Relaxed point defects in Mg2CdZnSe4 (I-42m)

Each is one defect in a periodic cell, named by the atoms that it adds and removes. Nearby atoms may have rearranged, and its site needn't be the most stable one. Unless it was free, the lattice is the bulk crystal's, which may come from another functional.

Cr in place of one Mg atom (Cd6CrMg11Se24Zn6, charge +4), relaxed in r2SCAN+rVV10:
48
Lattice="2.9591 -8.8773 -5.8528 2.9591 8.8773 -5.8528 8.8773 -2.9591 5.8528" pbc="T T T"
Mg 5.918 -3.046 -8.768
Cr 5.911 2.953 -8.767
Se 7.131 1.57 -7.468
Se 4.717 4.337 -7.465
Se 4.552 -1.427 -7.324
Se 10.438 -1.415 -7.268
Se 7.282 -4.513 -7.215
Zn 6.05 -6.099 -5.908
Cd 8.895 -2.986 -5.793
Zn 5.763 -0.078 -5.753
Se 10.525 -4.497 -4.399
Se 7.275 -1.4 -4.431
Se 10.387 1.375 -4.401
Se 4.532 1.46 -4.394
Se 7.31 4.491 -4.362
Se 4.515 7.251 -4.37
Se 7.335 -7.329 -4.32
Se 4.315 -4.732 -4.231
Se 13.426 -1.195 -4.235
Mg 5.958 -8.95 -2.966
Mg 8.958 -5.894 -2.953
Mg 11.834 -2.988 -2.859
Mg 5.931 -2.904 -2.867
Mg 8.785 0.007 -2.921
Mg 2.945 0.064 -2.937
Mg 5.887 2.987 -2.847
Se 10.335 -7.499 -1.475
Se 7.507 -4.355 -1.521
Se 10.233 -1.576 -1.526
Se 4.313 -1.537 -1.487
Se 10.289 4.328 -1.451
Se 1.531 1.599 -1.444
Se 7.452 1.575 -1.444
Zn 8.762 -8.706 -0.137
Cd 11.723 -5.814 -0.066
Cd 0.131 -0.124 -0.107
Cd 6.002 -5.783 0.043
Zn 8.847 -2.943 -0.01
Cd 11.724 -0.128 0.028
Cd 5.932 -0.003 0.003
Zn 8.87 2.938 -0.013
Zn 3.123 -2.87 0.099
Se 7.472 -1.573 1.448
Se 10.311 1.561 1.398
Se 10.265 -4.322 1.48
Mg 8.828 -5.898 2.842
Mg 8.901 0.001 2.844
Mg 5.947 -2.951 2.941

Cr in place of one Mg atom (Cd6CrMg11Se24Zn6, charge +2, atomic moments summing to 1.9 μB), relaxed in r2SCAN+rVV10:
48
Lattice="2.9591 -8.8773 -5.8528 2.9591 8.8773 -5.8528 8.8773 -2.9591 5.8528" pbc="T T T"
Mg 5.913 -3.015 -8.764
Mg 8.892 -0.045 -8.804
Cr 5.902 2.947 -8.749
Se 7.183 1.473 -7.39
Se 4.612 4.413 -7.399
Se 4.518 -1.451 -7.29
Se 10.438 -1.396 -7.26
Se 7.268 -4.529 -7.225
Zn 5.947 -6.033 -5.839
Cd 8.876 -2.975 -5.811
Zn 5.805 -0.028 -5.803
Se 10.497 -4.493 -4.386
Se 7.26 -1.404 -4.413
Se 4.503 1.423 -4.372
Se 10.378 1.382 -4.406
Se 4.518 7.255 -4.387
Se 7.33 -7.33 -4.342
Se 4.388 -4.664 -4.286
Se 13.352 -1.285 -4.295
Se 7.3 4.499 -4.344
Mg 8.92 -5.894 -2.937
Mg 5.895 -2.953 -2.887
Mg 11.851 -2.971 -2.863
Mg 2.938 0.004 -2.926
Mg 8.809 -0.01 -2.921
Mg 5.878 2.965 -2.857
Mg 8.885 5.921 -2.901
Se 10.297 -7.5 -1.484
Se 7.477 -4.363 -1.484
Se 4.333 -1.554 -1.46
Se 10.243 -1.574 -1.494
Se 1.544 1.567 -1.456
Se 7.466 1.57 -1.444
Se 10.296 4.345 -1.438
Zn 8.844 -8.782 -0.037
Cd 11.755 -5.908 -0.005
Cd 5.921 -5.847 0.015
Zn 3.051 -2.953 0.035
Zn 8.849 -2.952 -0.006
Cd 11.783 -0.076 0.002
Cd 0.066 -0.047 -0.026
Cd 5.925 -0.002 0.007
Zn 8.874 2.952 -0.001
Se 10.3 1.553 1.421
Se 10.252 -4.351 1.467
Se 7.466 -1.579 1.46
Mg 8.838 -5.923 2.872
Mg 8.891 -0.011 2.876

Cr in place of one Mg atom (Cd6CrMg11Se24Zn6, atomic moments summing to 3.3 μB), relaxed in r2SCAN+rVV10:
48
Lattice="2.9591 -8.8773 -5.8528 2.9591 8.8773 -5.8528 8.8773 -2.9591 5.8528" pbc="T T T"
Cd 5.897 0.016 -11.662
Mg 5.917 -2.984 -8.781
Mg 8.911 -0.067 -8.807
Se 7.316 1.352 -7.415
Se 4.503 4.559 -7.418
Se 7.3 -4.54 -7.292
Se 4.508 -1.448 -7.298
Se 10.462 -1.421 -7.293
Zn 5.906 0.006 -5.901
Zn 5.922 -5.929 -5.792
Cd 2.971 -2.995 -5.779
Cd 8.878 -2.976 -5.849
Zn 11.836 -0.013 -5.806
Se 7.339 -7.331 -4.363
Se 10.426 -4.553 -4.385
Se 7.33 -1.362 -4.428
Se 4.523 1.414 -4.429
Se 10.412 1.428 -4.423
Se 7.302 4.514 -4.429
Se 4.515 7.276 -4.413
Se 4.568 -4.515 -4.287
Se 13.196 -1.422 -4.301
Cr 2.955 -5.92 -2.934
Mg 8.891 -5.938 -2.885
Mg 11.799 -3.016 -2.887
Mg 5.971 -2.895 -2.906
Mg 2.965 0.039 -2.923
Mg 8.882 0.02 -2.945
Mg 5.907 2.967 -2.937
Mg 8.866 5.905 -2.946
Se 7.494 -4.344 -1.454
Se 10.254 -1.557 -1.473
Se 4.362 -1.533 -1.466
Se 7.481 1.574 -1.477
Se 10.292 -7.505 -1.416
Se 1.559 1.57 -1.42
Se 10.257 4.377 -1.442
Cd 5.876 -5.93 -0.075
Zn 2.953 -2.97 -0.057
Cd 11.859 0.017 -0.07
Zn 8.882 -2.946 0.014
Cd 5.937 0.012 -0.001
Zn 8.877 2.95 0.004
Se 10.289 1.541 1.439
Se 10.286 -4.328 1.47
Se 7.483 -1.558 1.473
Mg 8.827 -5.865 2.892
Mg 8.893 0 2.937

Cr in place of one Mg atom (Cd6CrMg11Se24Zn6, charge -2), loosely relaxed in r2SCAN+rVV10:
48
Lattice="2.9591 -8.8773 -5.8528 2.9591 8.8773 -5.8528 8.8773 -2.9591 5.8528" pbc="T T T"
Cd 5.908 0.007 -11.66
Mg 5.907 -2.948 -8.762
Mg 8.804 0.043 -8.764
Se 7.169 1.526 -7.462
Se 4.688 4.416 -7.443
Se 7.31 -4.521 -7.302
Se 4.529 -1.39 -7.282
Se 10.421 -1.38 -7.339
Zn 5.962 0.09 -5.888
Cd 8.831 2.877 -5.87
Cd 3.04 3.039 -5.899
Zn 5.901 5.876 -5.87
Zn 5.885 -5.88 -5.818
Cd 3.004 -2.982 -5.784
Cd 8.884 -2.941 -5.83
Se 7.296 -7.311 -4.381
Se 10.449 -4.53 -4.384
Se 7.301 -1.362 -4.404
Se 13.233 -1.369 -4.381
Se 4.504 1.394 -4.379
Se 10.472 1.367 -4.37
Se 7.314 4.515 -4.374
Se 4.512 7.295 -4.382
Se 4.453 -4.614 -4.294
Cr 2.889 -5.97 -3.048
Mg 5.907 -2.966 -2.953
Mg 8.863 -5.916 -2.917
Mg 11.846 -2.959 -2.913
Mg 2.954 -0.009 -2.916
Mg 8.898 -0.012 -2.924
Mg 11.891 2.893 -2.897
Mg 5.91 2.956 -2.931
Mg 8.874 5.903 -2.92
Se 10.294 -7.468 -1.463
Se 7.464 -4.353 -1.462
Se 4.364 -1.567 -1.459
Se 1.562 1.565 -1.451
Se 7.492 1.565 -1.461
Se 10.305 4.339 -1.468
Se 10.294 -1.554 -1.438
Zn 8.881 -8.879 -0.017
Zn 8.884 -2.974 -0.005
Cd 5.916 0.004 0.016
Zn 8.898 2.964 0.003
Se 10.262 -4.364 1.483
Se 7.487 -1.577 1.472
Se 10.281 1.559 1.469
Mg 8.882 -0.004 2.927

Cr in place of one Mg atom (Cd6CrMg11Se24Zn6, charge -1, atomic moments summing to 3.8 μB), relaxed in r2SCAN+rVV10:
48
Lattice="2.9591 -8.8773 -5.8528 2.9591 8.8773 -5.8528 8.8773 -2.9591 5.8528" pbc="T T T"
Mg 5.918 -2.94 -8.78
Mg 8.836 0.038 -8.774
Se 7.329 -4.521 -7.34
Se 4.528 -1.38 -7.314
Se 10.42 -1.394 -7.349
Se 7.31 1.396 -7.291
Se 4.527 4.517 -7.298
Zn 5.906 -5.891 -5.861
Cd 2.986 -2.979 -5.851
Cd 8.877 -2.952 -5.865
Zn 11.825 -0.029 -5.859
Cd 8.863 2.923 -5.852
Cd 2.987 2.985 -5.857
Zn 5.881 5.906 -5.852
Cd 14.752 -2.943 -5.847
Zn 5.956 0.005 -5.849
Se 7.311 -7.307 -4.4
Se 4.538 -4.521 -4.414
Se 10.439 -4.516 -4.391
Se 7.325 -1.413 -4.367
Se 13.216 -1.389 -4.416
Se 4.521 1.383 -4.383
Se 10.448 1.385 -4.379
Se 7.32 4.525 -4.395
Se 4.509 7.336 -4.396
Cr 2.966 -5.919 -2.941
Mg 8.87 -5.913 -2.927
Mg 5.903 -2.992 -2.931
Mg 11.861 -2.93 -2.941
Mg 2.961 -0.011 -2.923
Mg 8.895 -0.011 -2.918
Mg 11.865 2.922 -2.909
Mg 5.93 2.954 -2.946
Mg 8.873 5.911 -2.928
Se 10.259 -7.48 -1.465
Se 4.353 -1.578 -1.455
Se 1.562 1.552 -1.467
Se 7.479 1.552 -1.462
Se 10.266 4.335 -1.481
Se 7.479 -4.363 -1.443
Se 10.286 -1.566 -1.442
Zn 8.888 -2.967 0.012
Cd 5.906 -0.008 0.001
Zn 8.874 2.959 0.001
Se 10.278 -4.372 1.466
Se 7.484 -1.564 1.467
Se 10.266 1.567 1.474
Mg 8.876 0.003 2.942

Cr in place of one Mg atom (Cd6CrMg11Se24Zn6, charge +1, atomic moments summing to 2.6 μB), relaxed in r2SCAN+rVV10:
48
Lattice="2.9591 -8.8773 -5.8528 2.9591 8.8773 -5.8528 8.8773 -2.9591 5.8528" pbc="T T T"
Mg 5.911 -2.999 -8.766
Mg 8.848 -0.018 -8.792
Se 7.206 1.495 -7.387
Se 4.63 4.443 -7.39
Se 4.508 -1.452 -7.285
Se 10.41 -1.406 -7.297
Se 7.271 -4.535 -7.249
Zn 5.85 0.009 -5.858
Zn 11.799 0.016 -5.87
Cd 2.972 8.836 -5.856
Zn 5.916 -5.973 -5.802
Cd 8.868 -2.979 -5.826
Se 10.438 -4.548 -4.391
Se 7.296 -1.364 -4.431
Se 4.509 1.413 -4.382
Se 10.406 1.396 -4.413
Se 7.303 4.508 -4.356
Se 4.513 7.265 -4.393
Se 7.314 -7.33 -4.342
Se 13.202 -1.428 -4.34
Se 4.501 -4.555 -4.247
Cr 2.907 -5.951 -3.012
Mg 8.891 -5.928 -2.901
Mg 11.795 -3.029 -2.877
Mg 5.948 -2.896 -2.882
Mg 2.946 0.018 -2.907
Mg 8.849 0.005 -2.928
Mg 5.887 2.963 -2.88
Mg 8.881 5.914 -2.907
Se 7.486 -4.351 -1.462
Se 10.252 -1.569 -1.478
Se 7.47 1.563 -1.452
Se 10.287 4.327 -1.453
Se 10.291 -7.509 -1.445
Se 4.35 -1.538 -1.441
Se 1.541 1.567 -1.424
Cd 5.901 -5.876 -0.007
Cd 11.802 -5.941 0.043
Zn 3.013 -2.966 0.009
Zn 8.864 -2.952 0.009
Cd 5.926 0.01 0.024
Cd 11.836 -0.036 -0.034
Zn 8.876 2.941 0.006
Se 10.302 1.541 1.429
Se 10.27 -4.343 1.476
Se 7.476 -1.57 1.475
Mg 8.875 -5.935 2.891
Mg 8.894 -0.005 2.909

Cr in place of one Mg atom (Cd6CrMg11Se24Zn6, charge +3, atomic moments summing to 1.2 μB), relaxed in r2SCAN+rVV10:
48
Lattice="2.9591 -8.8773 -5.8528 2.9591 8.8773 -5.8528 8.8773 -2.9591 5.8528" pbc="T T T"
Mg 5.922 -3.005 -8.769
Mg 8.874 -0.02 -8.797
Cr 5.914 2.955 -8.772
Se 7.18 1.496 -7.396
Se 4.644 4.417 -7.401
Se 4.521 -1.438 -7.296
Se 10.437 -1.388 -7.275
Se 7.291 -4.52 -7.228
Zn 5.965 -6.03 -5.877
Cd 8.895 -2.961 -5.814
Zn 5.802 -0.031 -5.807
Se 7.328 -7.329 -4.36
Se 10.511 -4.488 -4.384
Se 7.261 -1.394 -4.42
Se 4.517 1.431 -4.376
Se 10.388 1.392 -4.41
Se 4.532 7.256 -4.384
Se 4.394 -4.658 -4.309
Se 13.362 -1.265 -4.305
Se 7.319 4.52 -4.348
Mg 8.924 -5.899 -2.956
Mg 5.899 -2.963 -2.917
Mg 11.873 -2.946 -2.882
Mg 2.94 0.014 -2.943
Mg 8.82 -0.002 -2.942
Mg 5.902 2.98 -2.881
Mg 8.901 5.925 -2.892
Se 10.294 -7.493 -1.49
Se 7.48 -4.36 -1.505
Se 10.246 -1.568 -1.494
Se 4.348 -1.549 -1.477
Se 1.551 1.571 -1.464
Se 7.481 1.574 -1.429
Se 10.318 4.347 -1.437
Zn 8.822 -8.766 -0.065
Cd 11.763 -5.904 -0.018
Cd 5.924 -5.844 -0.002
Zn 8.854 -2.964 -0.035
Zn 3.074 -2.921 0.041
Cd 11.804 -0.064 -0.026
Cd 0.079 -0.041 -0.024
Cd 5.931 -0.006 -0.004
Zn 8.899 2.968 -0.007
Se 10.312 1.553 1.424
Se 10.25 -4.344 1.46
Se 7.487 -1.585 1.458
Mg 8.866 -5.936 2.879
Mg 8.894 0 2.877

Cr in place of one Mg atom (Cd6CrMg11Se24Zn6, charge +2, atomic moments summing to 1.9 μB), relaxed in HSE06:
48
Lattice="2.9591 -8.8773 -5.8528 2.9591 8.8773 -5.8528 8.8773 -2.9591 5.8528" pbc="T T T"
Mg 5.912 -3.016 -8.758
Cr 5.916 2.952 -8.753
Se 7.191 1.479 -7.4
Se 4.61 4.408 -7.414
Se 4.513 -1.454 -7.295
Se 10.432 -1.395 -7.278
Se 7.268 -4.534 -7.236
Zn 5.941 -6.033 -5.842
Cd 8.874 -2.975 -5.814
Zn 5.813 -0.035 -5.803
Se 10.491 -4.494 -4.373
Se 7.262 -1.409 -4.396
Se 4.505 1.416 -4.362
Se 10.378 1.382 -4.4
Se 4.516 7.256 -4.37
Se 7.332 -7.329 -4.34
Se 4.381 -4.647 -4.278
Se 13.359 -1.285 -4.279
Se 7.299 4.503 -4.334
Mg 5.934 -8.916 -2.959
Mg 8.916 -5.899 -2.937
Mg 5.893 -2.952 -2.88
Mg 11.851 -2.972 -2.861
Mg 2.937 0.001 -2.922
Mg 8.808 -0.008 -2.919
Mg 5.88 2.964 -2.86
Mg 8.889 5.924 -2.903
Se 10.296 -7.498 -1.493
Se 7.479 -4.364 -1.5
Se 10.24 -1.577 -1.504
Se 4.336 -1.55 -1.469
Se 1.542 1.568 -1.471
Se 7.46 1.566 -1.452
Se 10.299 4.348 -1.446
Zn 8.844 -8.788 -0.039
Cd 11.749 -5.907 -0.009
Cd 5.924 -5.84 0.012
Zn 8.849 -2.958 -0.004
Zn 3.046 -2.948 0.036
Cd 11.781 -0.08 0.006
Cd 0.073 -0.045 -0.025
Cd 5.924 -0.007 0.01
Zn 8.874 2.95 0
Se 10.299 1.551 1.438
Se 10.259 -4.353 1.476
Se 7.467 -1.576 1.469
Mg 8.84 -5.919 2.867
Mg 8.886 -0.012 2.88

Cr in place of one Mg atom (Cd6CrMg11Se24Zn6, charge +1, atomic moments summing to 2.7 μB), relaxed in HSE06:
48
Lattice="2.9591 -8.8773 -5.8528 2.9591 8.8773 -5.8528 8.8773 -2.9591 5.8528" pbc="T T T"
Mg 5.909 -3 -8.762
Mg 8.846 -0.017 -8.8
Se 7.196 1.5 -7.417
Se 4.629 4.434 -7.416
Se 7.272 -4.543 -7.262
Se 4.506 -1.451 -7.291
Se 10.409 -1.396 -7.309
Zn 5.853 0.012 -5.857
Zn 11.807 0.011 -5.86
Cd 2.971 8.842 -5.854
Zn 5.911 -5.967 -5.797
Cd 8.868 -2.979 -5.827
Se 10.432 -4.555 -4.378
Se 7.298 -1.363 -4.415
Se 4.507 1.41 -4.369
Se 10.403 1.401 -4.411
Se 4.51 7.26 -4.388
Se 7.317 -7.33 -4.337
Se 13.199 -1.442 -4.318
Se 7.304 4.509 -4.349
Se 4.498 -4.536 -4.235
Cr 2.908 -5.944 -3.039
Mg 8.888 -5.933 -2.895
Mg 11.789 -3.035 -2.871
Mg 5.95 -2.894 -2.877
Mg 2.946 0.017 -2.903
Mg 8.852 0.009 -2.928
Mg 5.891 2.96 -2.882
Mg 8.881 5.918 -2.907
Se 7.49 -4.346 -1.47
Se 10.248 -1.57 -1.485
Se 4.353 -1.534 -1.455
Se 7.465 1.556 -1.459
Se 10.292 4.329 -1.466
Se 10.294 -7.505 -1.446
Se 1.544 1.569 -1.432
Cd 5.897 -5.874 -0.018
Cd 11.808 -5.941 0.047
Zn 3.013 -2.969 0.001
Zn 8.869 -2.954 0.02
Cd 5.924 0.004 0.028
Cd 11.838 -0.038 -0.034
Zn 8.879 2.939 0.002
Se 10.302 1.537 1.443
Se 10.281 -4.35 1.489
Se 7.476 -1.565 1.49
Mg 8.876 -5.934 2.887
Mg 8.892 -0.005 2.918

Cr in place of one Mg atom (Cd6CrMg11Se24Zn6, atomic moments summing to 3.4 μB), relaxed in HSE06:
48
Lattice="2.9591 -8.8773 -5.8528 2.9591 8.8773 -5.8528 8.8773 -2.9591 5.8528" pbc="T T T"
Cd 5.899 0.016 -11.667
Mg 5.914 -2.982 -8.777
Se 7.32 1.354 -7.42
Se 4.502 4.558 -7.422
Se 7.306 -4.542 -7.31
Se 4.506 -1.445 -7.304
Se 10.456 -1.423 -7.308
Zn 5.913 0.003 -5.895
Zn 5.921 -5.92 -5.798
Cd 2.974 -2.996 -5.783
Cd 8.876 -2.978 -5.848
Zn 11.84 -0.017 -5.816
Se 7.338 -7.331 -4.361
Se 10.42 -4.557 -4.37
Se 7.329 -1.37 -4.407
Se 4.522 1.412 -4.419
Se 10.42 1.423 -4.413
Se 7.302 4.516 -4.424
Se 4.512 7.284 -4.397
Se 4.565 -4.505 -4.287
Se 13.191 -1.431 -4.3
Mg 5.952 -8.939 -2.954
Cr 2.956 -5.923 -2.945
Mg 8.886 -5.944 -2.883
Mg 11.799 -3.016 -2.886
Mg 5.966 -2.903 -2.903
Mg 2.964 0.038 -2.921
Mg 8.882 0.021 -2.943
Mg 5.912 2.966 -2.942
Se 7.494 -4.347 -1.464
Se 10.256 -1.556 -1.481
Se 4.365 -1.531 -1.477
Se 7.476 1.57 -1.484
Se 10.259 4.379 -1.455
Se 10.296 -7.498 -1.426
Se 1.561 1.57 -1.429
Cd 5.879 -5.932 -0.074
Zn 2.948 -2.96 -0.052
Cd 11.855 0.02 -0.062
Zn 8.88 -2.947 0.013
Cd 5.936 0.01 0.001
Zn 8.877 2.951 0.003
Se 10.292 -4.331 1.475
Se 7.482 -1.554 1.483
Se 10.282 1.541 1.458
Mg 8.833 -5.864 2.891
Mg 5.908 -2.97 2.906
Mg 8.889 -0.002 2.945

Cr in place of one Mg atom (Cd6CrMg11Se24Zn6, charge -1, atomic moments summing to 3.9 μB), relaxed in HSE06:
48
Lattice="2.9591 -8.8773 -5.8528 2.9591 8.8773 -5.8528 8.8773 -2.9591 5.8528" pbc="T T T"
Mg 5.916 -2.937 -8.778
Mg 8.841 0.039 -8.773
Se 7.331 -4.52 -7.354
Se 10.418 -1.395 -7.359
Se 4.517 -1.384 -7.324
Se 7.318 1.383 -7.292
Se 4.522 4.529 -7.301
Zn 5.91 -5.887 -5.86
Cd 8.876 -2.952 -5.863
Cd 14.758 -2.941 -5.85
Zn 11.83 -0.031 -5.859
Cd 8.864 2.927 -5.856
Cd 2.986 2.981 -5.856
Zn 5.882 5.914 -5.85
Cd 2.985 -2.981 -5.85
Zn 5.952 -0.004 -5.849
Se 7.315 -7.31 -4.394
Se 4.544 -4.509 -4.413
Se 10.43 -4.518 -4.378
Se 7.329 -1.415 -4.351
Se 13.205 -1.408 -4.416
Se 4.52 1.38 -4.373
Se 10.454 1.388 -4.373
Se 7.32 4.527 -4.384
Se 4.507 7.342 -4.382
Cr 2.964 -5.928 -2.948
Mg 8.867 -5.916 -2.927
Mg 5.903 -2.993 -2.934
Mg 11.856 -2.934 -2.943
Mg 2.959 -0.014 -2.921
Mg 8.898 -0.007 -2.918
Mg 11.866 2.929 -2.907
Mg 5.931 2.951 -2.944
Mg 8.875 5.915 -2.927
Se 10.261 -7.473 -1.474
Se 7.478 -4.363 -1.458
Se 4.358 -1.574 -1.468
Se 10.283 -1.568 -1.451
Se 1.566 1.556 -1.477
Se 7.48 1.551 -1.465
Se 10.268 4.34 -1.489
Zn 8.885 -2.971 0.009
Cd 5.906 -0.009 0.002
Zn 8.876 2.963 0.005
Se 10.284 -4.373 1.471
Se 7.482 -1.56 1.474
Se 10.264 1.563 1.489
Mg 8.871 0.002 2.945

Cr in place of one Mg atom (Cd6CrMg11Se24Zn6, charge +4), relaxed in HSE06:
48
Lattice="2.9591 -8.8773 -5.8528 2.9591 8.8773 -5.8528 8.8773 -2.9591 5.8528" pbc="T T T"
Mg 5.916 -3.053 -8.767
Cr 5.917 2.953 -8.758
Se 7.118 1.59 -7.484
Se 4.73 4.319 -7.494
Se 4.553 -1.436 -7.33
Se 10.422 -1.419 -7.284
Se 7.289 -4.51 -7.226
Zn 6.069 -6.133 -5.948
Cd 8.895 -2.988 -5.797
Zn 5.737 -0.108 -5.713
Se 10.524 -4.488 -4.399
Se 7.285 -1.414 -4.415
Se 10.379 1.375 -4.396
Se 4.525 1.466 -4.377
Se 4.507 7.254 -4.358
Se 7.341 -7.328 -4.32
Se 7.318 4.487 -4.338
Se 4.289 -4.739 -4.193
Se 13.458 -1.181 -4.202
Mg 5.969 -8.953 -2.988
Mg 8.963 -5.89 -2.964
Mg 8.78 0.008 -2.915
Mg 2.942 0.061 -2.936
Mg 11.823 -3.002 -2.842
Mg 5.947 -2.889 -2.837
Mg 5.892 2.982 -2.84
Se 10.338 -7.492 -1.491
Se 7.509 -4.365 -1.527
Se 10.237 -1.567 -1.538
Se 4.317 -1.525 -1.492
Se 1.516 1.595 -1.466
Se 10.294 4.332 -1.459
Se 7.449 1.569 -1.446
Zn 8.731 -8.68 -0.175
Cd 11.697 -5.794 -0.09
Cd 0.155 -0.147 -0.133
Zn 8.852 -2.941 -0.017
Cd 5.938 -0.005 0.007
Zn 8.873 2.935 -0.015
Cd 6.017 -5.756 0.064
Zn 3.161 -2.844 0.134
Cd 11.7 -0.149 0.054
Se 10.311 1.56 1.409
Se 10.271 -4.323 1.484
Se 7.468 -1.577 1.45
Mg 8.813 -5.882 2.821
Mg 8.89 0.001 2.832
Mg 5.952 -2.947 2.945

Cr in place of one Mg atom (Cd6CrMg11Se24Zn6, charge -2), relaxed in HSE06:
48
Lattice="2.9591 -8.8773 -5.8528 2.9591 8.8773 -5.8528 8.8773 -2.9591 5.8528" pbc="T T T"
Cd 5.918 0.008 -11.663
Mg 5.91 -2.949 -8.763
Mg 8.815 0.033 -8.779
Se 7.185 1.489 -7.444
Se 4.634 4.434 -7.425
Se 7.315 -4.518 -7.306
Se 4.517 -1.4 -7.289
Se 10.426 -1.378 -7.349
Zn 5.947 0.069 -5.867
Cd 8.834 2.898 -5.863
Cd 3.019 3.017 -5.871
Zn 5.918 5.876 -5.867
Zn 5.908 -5.907 -5.829
Cd 2.978 -2.971 -5.796
Cd 8.886 -2.94 -5.822
Se 7.315 -7.32 -4.366
Se 10.446 -4.53 -4.374
Se 7.3 -1.377 -4.385
Se 13.231 -1.38 -4.37
Se 4.507 1.402 -4.366
Se 10.455 1.373 -4.374
Se 7.317 4.509 -4.365
Se 4.516 7.289 -4.382
Se 4.478 -4.583 -4.346
Cr 2.915 -5.94 -3.053
Mg 8.868 -5.914 -2.917
Mg 5.905 -2.969 -2.945
Mg 11.838 -2.964 -2.914
Mg 2.958 -0.004 -2.919
Mg 8.894 -0.012 -2.926
Mg 11.876 2.908 -2.918
Mg 5.914 2.955 -2.927
Mg 8.878 5.904 -2.928
Se 10.294 -7.468 -1.474
Se 7.464 -4.358 -1.47
Se 4.367 -1.556 -1.467
Se 1.558 1.565 -1.469
Se 7.486 1.558 -1.47
Se 10.304 4.343 -1.473
Se 10.292 -1.556 -1.446
Zn 8.882 -8.877 -0.008
Zn 8.879 -2.972 -0.002
Cd 5.924 0.003 0.022
Zn 8.89 2.961 0.005
Se 10.269 -4.356 1.49
Se 7.484 -1.572 1.481
Se 10.283 1.564 1.477
Mg 8.88 0 2.918
